Relaxed structures from a DFT study of interstitial H at the coherent twin boundary on (111) in C (Fd-3m)

They can include metastable forms and reference structures, such as a clean host or a free molecule. Learned potentials proposed many of the starting structures, and made any amorphous part.

A guest at one site (C432H, charge +1), relaxed in r2SCAN:
433
Lattice="7.5515 -4.3599 0 0 8.7197 0 0 0 37.0507" pbc="T T T"
H 0.4 0.003 0.743
C 3.773 -2.179 1.516
C 6.289 -2.183 1.523
C 2.511 0.005 1.525
C 5.033 0.001 1.516
C 7.55 -0.001 1.516
C 1.259 2.172 1.519
C 3.776 2.181 1.516
C 6.299 2.18 1.516
C 2.516 4.36 1.516
C 5.034 4.365 1.518
C 1.251 6.541 1.526
C 7.541 4.363 1.794
C 5.031 -2.905 2.036
C 3.774 -0.726 2.034
C 6.292 -0.726 2.035
C 2.517 1.454 2.037
C 5.034 1.455 2.033
C 7.55 1.451 2.036
C 1.257 3.632 2.033
C 3.775 3.634 2.034
C 2.516 5.814 2.035
C 7.547 -2.887 2.084
C 6.277 3.625 2.064
C 1.278 7.979 2.106
C 5.032 -2.905 3.583
C 7.551 -2.892 3.621
C 1.273 -0.735 3.63
C 3.777 -0.726 3.582
C 6.292 -0.725 3.582
C 2.519 1.455 3.584
C 5.034 1.454 3.58
C 1.259 3.634 3.581
C 3.775 3.634 3.581
C 6.283 3.629 3.614
C -0.001 5.811 3.584
C 2.517 5.812 3.583
C 6.287 -3.629 4.112
C 2.527 -1.459 4.114
C 5.034 -1.452 4.096
C 1.264 0.731 4.117
C 3.777 0.727 4.096
C 6.292 0.727 4.096
C 0 2.917 4.109
C 2.517 2.908 4.096
C 5.028 2.903 4.105
C 1.259 5.086 4.096
C 3.775 5.086 4.096
C 0 7.26 4.115
C 6.29 -3.632 5.649
C 2.523 -1.456 5.649
C 5.034 -1.452 5.64
C 3.777 0.727 5.64
C 6.292 0.727 5.64
C 0 2.912 5.647
C 2.517 2.908 5.64
C 5.032 2.905 5.645
C 7.551 2.904 5.65
C 1.259 5.086 5.64
C 3.776 5.086 5.64
C 1.262 0.729 5.651
C 3.778 -2.181 6.158
C 6.292 -2.177 6.158
C 0 0.001 6.159
C 2.52 0 6.159
C 5.035 0.001 6.154
C 1.26 2.183 6.158
C 3.775 2.18 6.156
C 6.291 2.179 6.158
C 0 4.363 6.157
C 2.517 4.36 6.154
C 5.032 4.36 6.157
C 1.26 6.538 6.158
C 3.777 -2.18 7.696
C 6.293 -2.178 7.696
C 0 0.001 7.696
C 2.519 0 7.696
C 5.035 0.001 7.694
C 1.259 2.182 7.696
C 3.775 2.18 7.695
C 6.292 2.18 7.696
C 0 4.362 7.695
C 2.517 4.36 7.694
C 5.033 4.36 7.695
C 1.259 6.539 7.696
C 5.035 -2.906 8.212
C 1.259 -0.726 8.211
C 3.777 -0.726 8.211
C 6.293 -0.725 8.211
C 0 1.454 8.211
C 2.518 1.454 8.212
C 5.034 1.453 8.211
C 1.259 3.635 8.211
C 3.775 3.633 8.211
C 6.293 3.633 8.211
C 0 5.814 8.212
C 2.518 5.813 8.211
C 5.035 -2.906 9.775
C 1.259 -0.726 9.775
C 3.776 -0.726 9.775
C 6.293 -0.726 9.775
C 0 1.454 9.775
C 2.517 1.454 9.775
C 5.034 1.454 9.775
C 1.259 3.634 9.775
C 3.776 3.634 9.775
C 6.293 3.634 9.775
C 0 5.814 9.775
C 2.518 5.813 9.775
C 3.776 -2.179 10.291
C 6.293 -2.179 10.291
C 0 0.001 10.291
C 2.518 0 10.291
C 5.035 0.001 10.291
C 1.259 2.181 10.291
C 3.776 2.18 10.291
C 6.293 2.18 10.291
C 0 4.361 10.291
C 2.517 4.36 10.291
C 5.034 4.36 10.291
C 1.259 6.54 10.291
C 3.776 -2.179 11.83
C 6.293 -2.179 11.829
C 0 0.001 11.829
C 2.517 0.001 11.829
C 5.035 0.001 11.83
C 1.259 2.181 11.829
C 3.776 2.18 11.83
C 6.293 2.18 11.829
C 0 4.36 11.83
C 2.517 4.36 11.83
C 5.035 4.36 11.829
C 1.259 6.54 11.829
C 6.293 -3.633 12.342
C 2.517 -1.453 12.342
C 5.035 -1.453 12.342
C 1.259 0.727 12.342
C 3.776 0.727 12.342
C 6.293 0.727 12.342
C 0 2.907 12.342
C 2.517 2.907 12.342
C 5.035 2.907 12.342
C 1.259 5.087 12.342
C 3.776 5.087 12.342
C 0 7.267 12.342
C 6.293 -3.633 13.882
C 2.517 -1.453 13.882
C 5.035 -1.453 13.882
C 1.259 0.727 13.882
C 3.776 0.727 13.882
C 6.293 0.727 13.882
C 0 2.907 13.882
C 2.517 2.907 13.882
C 5.035 2.907 13.882
C 1.259 5.087 13.882
C 3.776 5.087 13.882
C 0 7.267 13.882
C 5.035 -2.906 14.394
C 1.259 -0.726 14.394
C 3.776 -0.726 14.394
C 6.293 -0.726 14.394
C 0 1.454 14.394
C 2.517 1.454 14.394
C 5.035 1.454 14.394
C 1.259 3.634 14.394
C 3.776 3.634 14.394
C 6.293 3.634 14.394
C 0 5.814 14.394
C 2.517 5.814 14.394
C 5.035 -2.906 15.934
C 1.259 -0.726 15.934
C 3.776 -0.726 15.934
C 6.293 -0.726 15.934
C 0 1.454 15.934
C 2.517 1.454 15.934
C 5.035 1.454 15.934
C 1.259 3.634 15.934
C 3.776 3.634 15.934
C 6.293 3.634 15.934
C 0 5.814 15.934
C 2.517 5.814 15.934
C 3.776 -2.179 16.446
C 6.293 -2.179 16.446
C 0 0.001 16.446
C 2.517 0.001 16.446
C 5.035 0.001 16.446
C 1.259 2.181 16.446
C 3.776 2.181 16.446
C 6.293 2.181 16.446
C 0 4.36 16.446
C 2.517 4.36 16.446
C 5.035 4.36 16.446
C 1.259 6.54 16.446
C 3.776 -2.179 17.986
C 6.293 -2.179 17.986
C 0 0.001 17.986
C 2.517 0.001 17.986
C 5.035 0.001 17.986
C 1.259 2.181 17.986
C 3.776 2.181 17.986
C 6.293 2.181 17.986
C 0 4.36 17.986
C 2.517 4.36 17.986
C 5.035 4.36 17.986
C 1.259 6.54 17.986
C 6.293 -3.633 18.498
C 2.517 -1.453 18.498
C 5.035 -1.453 18.498
C 1.259 0.727 18.498
C 3.776 0.727 18.498
C 6.293 0.727 18.498
C 0 2.907 18.498
C 2.517 2.907 18.498
C 5.035 2.907 18.498
C 1.259 5.087 18.498
C 3.776 5.087 18.498
C 0 7.267 18.498
C 6.293 -3.633 20.038
C 2.517 -1.453 20.038
C 5.035 -1.453 20.038
C 1.259 0.727 20.038
C 3.776 0.727 20.038
C 6.293 0.727 20.038
C 0 2.907 20.038
C 2.517 2.907 20.038
C 5.035 2.907 20.038
C 1.259 5.087 20.038
C 3.776 5.087 20.038
C 0 7.267 20.038
C 5.035 -2.906 20.55
C 1.259 -0.726 20.55
C 3.776 -0.726 20.55
C 6.293 -0.726 20.55
C 0 1.454 20.55
C 2.517 1.454 20.55
C 5.035 1.454 20.55
C 1.259 3.634 20.55
C 3.776 3.634 20.55
C 6.293 3.634 20.55
C 0 5.814 20.55
C 2.517 5.814 20.55
C 5.035 -2.906 22.09
C 1.259 -0.726 22.09
C 3.776 -0.726 22.09
C 6.293 -0.726 22.09
C 0 1.454 22.09
C 2.517 1.454 22.09
C 5.035 1.454 22.09
C 1.259 3.634 22.09
C 3.776 3.634 22.09
C 6.293 3.634 22.09
C 0 5.814 22.09
C 2.517 5.814 22.09
C 3.776 -2.179 22.603
C 6.293 -2.179 22.603
C 0 0.001 22.603
C 2.517 0.001 22.603
C 5.035 0.001 22.603
C 1.259 2.181 22.603
C 3.776 2.181 22.603
C 6.293 2.181 22.603
C 0 4.361 22.603
C 2.517 4.361 22.603
C 5.035 4.361 22.603
C 1.259 6.54 22.603
C 3.776 -2.179 24.142
C 6.293 -2.179 24.142
C 0 0.001 24.142
C 2.517 0.001 24.142
C 5.035 0.001 24.142
C 1.259 2.181 24.142
C 3.776 2.181 24.142
C 6.293 2.181 24.142
C 0 4.361 24.142
C 2.517 4.361 24.142
C 5.035 4.361 24.142
C 1.259 6.54 24.142
C 6.293 -3.633 24.655
C 2.517 -1.453 24.655
C 5.035 -1.453 24.655
C 1.259 0.727 24.655
C 3.776 0.727 24.655
C 6.293 0.727 24.655
C 0 2.907 24.655
C 2.517 2.907 24.655
C 5.035 2.907 24.655
C 1.259 5.087 24.655
C 3.776 5.087 24.655
C 0 7.267 24.655
C 6.293 -3.633 26.193
C 2.517 -1.453 26.193
C 5.035 -1.453 26.193
C 1.259 0.727 26.193
C 3.776 0.727 26.193
C 6.293 0.727 26.193
C 0 2.907 26.193
C 2.517 2.907 26.193
C 5.035 2.907 26.193
C 1.259 5.087 26.193
C 3.776 5.087 26.193
C 0 7.267 26.193
C 5.034 -2.906 26.709
C 1.259 -0.726 26.709
C 3.776 -0.726 26.709
C 6.293 -0.726 26.709
C 0 1.454 26.709
C 2.517 1.454 26.709
C 5.035 1.454 26.709
C 1.259 3.634 26.709
C 3.776 3.634 26.709
C 6.293 3.634 26.709
C 0 5.814 26.709
C 2.517 5.814 26.709
C 5.034 -2.906 28.273
C 1.259 -0.726 28.273
C 3.776 -0.726 28.272
C 6.293 -0.726 28.273
C 0 1.454 28.273
C 2.518 1.454 28.273
C 5.035 1.454 28.272
C 1.259 3.634 28.272
C 3.776 3.634 28.272
C 6.293 3.634 28.273
C 0 5.814 28.273
C 2.517 5.814 28.273
C 6.293 -3.632 28.789
C 2.517 -1.453 28.789
C 5.034 -1.452 28.789
C 1.259 0.727 28.789
C 3.776 0.728 28.789
C 6.293 0.727 28.789
C 0 2.907 28.789
C 2.518 2.908 28.789
C 5.035 2.907 28.788
C 1.259 5.087 28.789
C 3.776 5.087 28.789
C 0 7.267 28.789
C 6.293 -3.632 30.327
C 2.517 -1.453 30.327
C 5.034 -1.452 30.327
C 1.259 0.728 30.327
C 3.777 0.728 30.327
C 6.293 0.727 30.327
C 0 2.907 30.326
C 2.518 2.908 30.327
C 5.035 2.908 30.326
C 1.259 5.086 30.327
C 3.775 5.088 30.327
C 0 7.267 30.327
C 3.775 -2.179 30.84
C 6.292 -2.178 30.839
C 0 0.001 30.839
C 2.519 0.001 30.839
C 5.035 0.001 30.841
C 1.259 2.182 30.839
C 3.777 2.182 30.839
C 6.293 2.18 30.839
C 0 4.359 30.84
C 2.517 4.361 30.841
C 5.033 4.361 30.84
C 1.259 6.539 30.839
C 3.774 -2.178 32.381
C 6.291 -2.177 32.378
C 0 0.001 32.378
C 2.52 0.001 32.378
C 5.034 0.001 32.383
C 1.26 2.183 32.378
C 3.778 2.182 32.379
C 6.292 2.178 32.379
C 0 4.358 32.38
C 2.517 4.361 32.383
C 5.032 4.361 32.379
C 1.26 6.538 32.378
C 5.031 -2.904 32.891
C 7.551 -2.902 32.886
C 1.262 -0.728 32.885
C 3.777 -0.726 32.896
C 6.292 -0.726 32.896
C 2.522 1.457 32.887
C 5.034 1.454 32.896
C 1.259 3.635 32.896
C 3.776 3.635 32.896
C 6.29 3.633 32.887
C 0 5.809 32.889
C 2.517 5.813 32.896
C 5.028 -2.902 34.431
C 1.264 -0.73 34.42
C 3.777 -0.726 34.44
C 6.292 -0.726 34.44
C 0 1.461 34.421
C 2.527 1.46 34.422
C 5.034 1.453 34.44
C 1.259 3.635 34.44
C 3.775 3.635 34.44
C 6.287 3.631 34.424
C 0 5.804 34.427
C 2.517 5.813 34.44
C 6.283 -3.627 34.922
C 1.273 0.736 34.906
C 7.551 2.893 34.915
C 2.519 -1.454 34.952
C 5.034 -1.452 34.956
C 3.777 0.727 34.954
C 6.292 0.726 34.954
C -0.001 2.91 34.952
C 2.517 2.909 34.954
C 5.032 2.906 34.953
C 1.259 5.087 34.955
C 3.775 5.087 34.956
C 1.278 0.742 36.43
C 6.277 -3.624 36.472
C 2.517 -1.453 36.499
C 5.034 -1.454 36.504
C 7.55 -1.45 36.5
C 3.774 0.728 36.502
C 6.292 0.728 36.502
C 2.516 2.907 36.501
C 5.031 2.906 36.5
C 7.547 2.889 36.453
C 1.257 5.089 36.504
C 3.775 5.087 36.503
C 7.541 4.358 36.742
C 3.776 -2.18 37.021
C 6.299 -2.179 37.02
C 2.511 -0.004 37.011
C 5.033 0 37.02
C 7.55 0.003 37.02
C 1.251 2.18 37.01
C 3.773 2.18 37.02
C 6.289 2.185 37.014
C 2.516 4.361 37.021
C 5.034 4.356 37.018
C 1.259 6.549 37.017

A guest at one site (C432H, charge +1), relaxed in r2SCAN:
433
Lattice="7.5515 -4.3599 0 0 8.7197 0 0 0 37.0507" pbc="T T T"
C 3.775 -2.18 1.5
C 6.286 -2.176 1.491
C 2.522 -0.003 1.479
C 5.035 0.001 1.5
C 7.55 0.001 1.5
C 1.258 2.187 1.481
C 3.785 2.186 1.482
C 6.293 2.18 1.499
C 2.517 4.361 1.5
C 5.033 4.361 1.499
C 7.546 4.357 1.484
C 1.258 6.531 1.487
C 5.033 -2.906 2.015
C 7.542 -2.901 1.982
C 3.777 -0.727 2.011
C 6.293 -0.726 2.016
C 2.531 1.463 1.966
C 5.035 1.454 2.013
C 7.55 1.453 2.014
C 1.258 3.636 2.012
C 3.776 3.635 2.013
C 6.29 3.633 2.013
C 2.517 5.814 2.015
C 1.257 7.98 1.975
C 7.535 -2.898 3.532
C 2.536 1.469 3.49
C 1.254 7.975 3.513
C 5.033 -2.906 3.562
C 3.776 -0.727 3.559
C 6.292 -0.727 3.563
C 5.032 1.454 3.562
C 7.55 1.454 3.561
C 1.257 3.636 3.559
C 3.774 3.634 3.561
C 6.289 3.633 3.56
C 2.515 5.816 3.563
C 1.247 0.724 3.805
C 5.034 -1.454 4.08
C 2.517 -1.444 4.077
C 3.77 0.722 4.071
C 6.291 0.727 4.08
C 0.005 2.907 4.08
C 2.509 2.906 4.07
C 5.031 2.906 4.08
C 7.547 2.911 4.073
C 1.257 5.089 4.08
C 3.774 5.088 4.08
C 6.292 5.082 4.078
H 1.667 0.727 4.854
C 6.293 -3.628 5.628
C 5.031 -1.452 5.626
C 7.547 -1.457 5.632
C 3.77 0.732 5.635
C 6.292 0.727 5.626
C 2.517 2.898 5.629
C 5.034 2.908 5.626
C 1.257 5.085 5.626
C 3.774 5.086 5.626
C 0.005 7.267 5.626
C 2.509 7.268 5.636
C 1.247 0.73 5.9
C 3.774 -2.18 6.145
C 6.289 -2.179 6.146
C 5.033 0 6.144
C 7.55 0 6.145
C 3.776 2.181 6.147
C 6.292 2.181 6.143
C 2.515 4.358 6.143
C 5.033 4.36 6.144
C 1.257 6.538 6.147
C 2.536 -0.015 6.217
C 1.254 2.199 6.193
C 7.535 4.352 6.174
C 6.29 -2.179 7.692
C 2.532 -0.009 7.738
C 5.035 0.001 7.691
C 7.55 0.001 7.69
C 1.257 2.195 7.729
C 3.777 2.181 7.693
C 6.293 2.18 7.689
C 2.517 4.36 7.69
C 5.033 4.36 7.689
C 7.542 4.355 7.721
C 1.258 6.538 7.693
C 3.776 6.539 7.691
C 7.546 -2.903 8.224
C 3.785 -0.732 8.226
C 6.293 -0.725 8.209
C 2.522 1.457 8.229
C 5.035 1.453 8.208
C 7.55 1.453 8.208
C 1.258 3.643 8.221
C 3.775 3.634 8.208
C 6.286 3.63 8.217
C 2.518 5.812 8.208
C 5.033 5.812 8.208
C 1.258 7.987 8.227
C 5.034 -2.907 9.777
C 7.549 -2.905 9.785
C 3.781 -0.729 9.786
C 6.293 -0.726 9.777
C 2.519 1.456 9.787
C 5.034 1.453 9.777
C 7.551 1.454 9.777
C 1.258 3.638 9.783
C 3.775 3.634 9.777
C 6.29 3.632 9.781
C 2.517 5.813 9.777
C 1.258 7.99 9.786
C 6.291 -2.179 10.296
C 2.519 -0.001 10.3
C 5.036 0 10.296
C 7.551 0.002 10.295
C 1.258 2.182 10.299
C 3.777 2.181 10.297
C 6.292 2.179 10.295
C 2.518 4.362 10.295
C 5.033 4.36 10.295
C 7.55 4.359 10.299
C 1.258 6.538 10.296
C 3.777 6.538 10.296
C 7.551 -4.36 11.836
C 3.776 -2.181 11.835
C 6.292 -2.179 11.835
C 2.518 0 11.837
C 5.035 0.001 11.835
C 1.258 2.181 11.836
C 3.777 2.181 11.835
C 6.293 2.18 11.834
C -0.001 4.361 11.835
C 2.518 4.361 11.835
C 5.034 4.36 11.834
C 1.258 6.539 11.835
C 6.292 -3.633 12.348
C 2.517 -1.454 12.348
C 5.034 -1.453 12.348
C 1.258 0.727 12.348
C 3.776 0.727 12.348
C 6.293 0.727 12.348
C -0.001 2.907 12.348
C 2.518 2.907 12.348
C 5.035 2.907 12.348
C 1.258 5.086 12.348
C 3.776 5.087 12.348
C 0 7.266 12.348
C 6.293 -3.633 13.887
C 2.517 -1.453 13.887
C 5.034 -1.453 13.887
C 1.258 0.727 13.888
C 3.776 0.727 13.887
C 6.293 0.727 13.888
C 0 2.907 13.887
C 2.517 2.907 13.887
C 5.034 2.907 13.887
C 1.259 5.087 13.887
C 3.776 5.087 13.888
C 0 7.266 13.887
C 5.034 -2.906 14.4
C 1.258 -0.727 14.4
C 3.776 -0.726 14.4
C 6.293 -0.726 14.4
C 0 1.454 14.4
C 2.517 1.454 14.4
C 5.034 1.454 14.4
C 1.258 3.633 14.4
C 3.776 3.634 14.4
C 6.293 3.634 14.4
C 0 5.813 14.4
C 2.517 5.813 14.4
C 5.034 -2.906 15.94
C 1.258 -0.726 15.94
C 3.776 -0.726 15.94
C 6.293 -0.726 15.94
C 0 1.454 15.94
C 2.517 1.454 15.94
C 5.034 1.454 15.94
C 1.258 3.633 15.94
C 3.776 3.633 15.94
C 6.293 3.634 15.94
C 0 5.813 15.94
C 2.517 5.813 15.94
C 3.776 -2.18 16.452
C 6.293 -2.18 16.452
C 0 0 16.452
C 2.517 0 16.452
C 5.034 0 16.452
C 1.258 2.18 16.452
C 3.776 2.18 16.452
C 6.293 2.18 16.452
C 0 4.36 16.452
C 2.517 4.36 16.452
C 5.034 4.36 16.452
C 1.259 6.54 16.452
C 3.776 -2.18 17.992
C 6.293 -2.18 17.992
C 0 0 17.992
C 2.517 0 17.992
C 5.034 0 17.992
C 1.258 2.18 17.992
C 3.776 2.18 17.992
C 6.293 2.18 17.992
C 0 4.36 17.992
C 2.517 4.36 17.992
C 5.034 4.36 17.992
C 1.259 6.54 17.992
C 6.293 -3.633 18.504
C 2.517 -1.453 18.504
C 5.034 -1.453 18.504
C 1.258 0.727 18.504
C 3.776 0.727 18.504
C 6.293 0.727 18.504
C 0 2.907 18.504
C 2.517 2.907 18.504
C 5.034 2.907 18.504
C 1.258 5.087 18.504
C 3.776 5.087 18.504
C 0 7.267 18.504
C 6.293 -3.633 20.044
C 2.517 -1.453 20.044
C 5.034 -1.453 20.044
C 1.258 0.727 20.044
C 3.776 0.727 20.044
C 6.293 0.727 20.044
C 0 2.907 20.044
C 2.517 2.907 20.044
C 5.034 2.907 20.044
C 1.258 5.087 20.044
C 3.776 5.087 20.044
C 0 7.267 20.044
C 5.034 -2.906 20.556
C 1.258 -0.726 20.556
C 3.776 -0.726 20.556
C 6.293 -0.726 20.556
C 0 1.454 20.556
C 2.517 1.454 20.556
C 5.034 1.454 20.556
C 1.258 3.634 20.556
C 3.776 3.634 20.556
C 6.293 3.634 20.556
C 0 5.813 20.556
C 2.517 5.813 20.556
C 5.034 -2.906 22.096
C 1.258 -0.726 22.096
C 3.776 -0.726 22.096
C 6.293 -0.726 22.096
C 0 1.454 22.096
C 2.517 1.454 22.096
C 5.034 1.454 22.096
C 1.258 3.634 22.096
C 3.776 3.634 22.096
C 6.293 3.634 22.096
C 0 5.814 22.096
C 2.517 5.814 22.096
C 3.776 -2.18 22.609
C 6.293 -2.18 22.609
C 0 0 22.609
C 2.517 0 22.609
C 5.034 0 22.609
C 1.258 2.18 22.609
C 3.776 2.18 22.609
C 6.293 2.18 22.609
C 0 4.36 22.609
C 2.517 4.36 22.609
C 5.034 4.36 22.609
C 1.258 6.54 22.609
C 3.776 -2.18 24.148
C 6.293 -2.18 24.148
C 0 0 24.148
C 2.517 0 24.148
C 5.034 0 24.148
C 1.258 2.18 24.148
C 3.776 2.18 24.148
C 6.293 2.18 24.148
C 0 4.36 24.148
C 2.517 4.36 24.148
C 5.034 4.36 24.148
C 1.258 6.54 24.148
C 6.293 -3.633 24.661
C 2.517 -1.453 24.661
C 5.034 -1.453 24.661
C 1.258 0.727 24.661
C 3.776 0.727 24.661
C 6.293 0.727 24.661
C 0 2.907 24.661
C 2.517 2.907 24.661
C 5.034 2.907 24.661
C 1.258 5.087 24.661
C 3.776 5.087 24.661
C 0 7.267 24.661
C 6.293 -3.633 26.199
C 2.517 -1.453 26.199
C 5.034 -1.453 26.199
C 1.258 0.727 26.199
C 3.776 0.727 26.199
C 6.293 0.727 26.199
C 0 2.907 26.199
C 2.517 2.907 26.199
C 5.034 2.907 26.199
C 1.258 5.087 26.199
C 3.776 5.087 26.199
C 0 7.267 26.199
C 5.034 -2.906 26.715
C 1.258 -0.726 26.715
C 3.776 -0.726 26.715
C 6.293 -0.726 26.715
C 0 1.454 26.715
C 2.517 1.454 26.715
C 5.034 1.454 26.715
C 1.258 3.634 26.715
C 3.776 3.634 26.715
C 6.293 3.634 26.715
C 0 5.814 26.715
C 2.517 5.814 26.715
C 5.034 -2.906 28.279
C 1.258 -0.726 28.279
C 3.776 -0.726 28.279
C 6.293 -0.726 28.279
C 0 1.454 28.279
C 2.517 1.454 28.279
C 5.034 1.454 28.279
C 1.258 3.634 28.279
C 3.776 3.634 28.279
C 6.293 3.634 28.279
C 0 5.814 28.279
C 2.517 5.814 28.279
C 6.293 -3.633 28.795
C 2.517 -1.453 28.795
C 5.034 -1.453 28.795
C 1.258 0.727 28.795
C 3.776 0.727 28.795
C 6.293 0.727 28.795
C 0 2.907 28.795
C 2.517 2.907 28.795
C 5.034 2.907 28.795
C 1.258 5.087 28.795
C 3.776 5.087 28.795
C 0 7.267 28.795
C 6.293 -3.633 30.333
C 2.517 -1.453 30.333
C 5.034 -1.453 30.333
C 1.258 0.727 30.333
C 3.776 0.727 30.333
C 6.293 0.727 30.333
C 0 2.907 30.333
C 2.517 2.907 30.333
C 5.034 2.907 30.333
C 1.258 5.087 30.333
C 3.776 5.087 30.333
C 0 7.267 30.333
C 3.776 -2.18 30.846
C 6.293 -2.179 30.846
C 0 0.001 30.846
C 2.517 0 30.846
C 5.034 0.001 30.846
C 1.258 2.18 30.846
C 3.776 2.18 30.846
C 6.293 2.18 30.846
C 0 4.36 30.846
C 2.517 4.36 30.846
C 5.034 4.36 30.846
C 1.258 6.54 30.846
C 3.776 -2.18 32.385
C 6.293 -2.179 32.385
C 0 0.001 32.385
C 2.517 0 32.385
C 5.034 0.001 32.385
C 1.258 2.18 32.385
C 3.776 2.181 32.385
C 6.293 2.18 32.385
C 0 4.36 32.385
C 2.517 4.36 32.385
C 5.034 4.361 32.385
C 1.258 6.54 32.385
C 5.034 -2.906 32.898
C 1.258 -0.726 32.898
C 3.776 -0.726 32.898
C 6.292 -0.726 32.898
C 0 1.454 32.898
C 2.517 1.454 32.898
C 5.035 1.454 32.898
C 1.258 3.634 32.897
C 3.776 3.634 32.898
C 6.293 3.634 32.897
C 0 5.813 32.898
C 2.517 5.813 32.898
C 5.034 -2.906 34.438
C 1.258 -0.727 34.437
C 3.776 -0.726 34.437
C 6.292 -0.726 34.438
C -0.001 1.454 34.437
C 2.517 1.454 34.438
C 5.035 1.454 34.437
C 1.258 3.634 34.437
C 3.776 3.634 34.437
C 6.293 3.634 34.437
C 0 5.813 34.438
C 2.517 5.813 34.437
C 6.292 -3.632 34.95
C 2.517 -1.454 34.949
C 7.55 -1.452 34.95
C 1.258 0.727 34.949
C 3.777 0.727 34.949
C 2.518 2.908 34.949
C 5.036 2.908 34.95
C -0.001 7.266 34.95
C 5.033 -1.452 34.951
C 6.293 0.727 34.951
C 1.258 5.086 34.95
C 3.776 5.087 34.951
C 6.291 -3.632 36.489
C 5.033 -1.452 36.491
C 7.549 -1.451 36.489
C 1.258 0.727 36.488
C 3.778 0.728 36.488
C 6.293 0.727 36.493
C 2.519 2.909 36.489
C 5.037 2.909 36.489
C 7.551 2.905 36.489
C 1.258 5.085 36.49
C 3.776 5.087 36.493
C 2.518 7.264 36.488
C 3.776 -2.18 37.006
C 6.29 -2.178 37.001
C 2.52 -0.002 36.996
C 5.035 0.001 37.006
C 7.551 0.001 37.006
C 1.257 2.184 36.997
C 3.781 2.183 36.997
C 6.293 2.18 37.006
C 2.517 4.361 37.006
C 5.034 4.361 37.006
C 7.548 4.359 36.998
C 1.258 6.536 36.999
